Relaxed crystal structures

BaZnAsF (P4/nmm), relaxed in HSE06:
{"group": "P4/nmm", "origin": 2, "cell": {"a": 4.249, "c": 9.59}, "sites": [["Ba", "2c", 0.25, 0.25, 0.3376], ["Zn", "2a", 0.75, 0.25, 0], ["As", "2c", 0.25, 0.25, 0.8446], ["F", "2b", 0.75, 0.25, 0.5]]}

ErZnAsO (P4/nmm), relaxed in HSE06:
{"group": "P4/nmm", "origin": 2, "cell": {"a": 3.917, "c": 8.834}, "sites": [["Er", "2c", 0.25, 0.25, 0.3814], ["Zn", "2a", 0.75, 0.25, 0], ["As", "2c", 0.25, 0.25, 0.8162], ["O", "2b", 0.75, 0.25, 0.5]]}

BaCdAsF (P4/nmm), relaxed in HSE06:
{"group": "P4/nmm", "origin": 2, "cell": {"a": 4.426, "c": 9.632}, "sites": [["Ba", "2c", 0.25, 0.25, 0.3468], ["Cd", "2a", 0.75, 0.25, 0], ["As", "2c", 0.25, 0.25, 0.8251], ["F", "2b", 0.75, 0.25, 0.5]]}

NdZnAsO (P4/nmm), relaxed in HSE06:
{"group": "P4/nmm", "origin": 2, "cell": {"a": 4.047, "c": 9.063}, "sites": [["Nd", "2c", 0.25, 0.25, 0.3713], ["Zn", "2a", 0.75, 0.25, 0], ["As", "2c", 0.25, 0.25, 0.8263], ["O", "2b", 0.75, 0.25, 0.5]]}

MgGeAs2 (I-42d), relaxed in HSE06:
{"group": "I-42d", "cell": {"a": 5.962, "c": 11.109}, "sites": [["Mg", "4a", 0, 0, 0], ["Ge", "4b", 0, 0, 0.5], ["As", "8d", 0.2759, 0.25, 0.125]]}
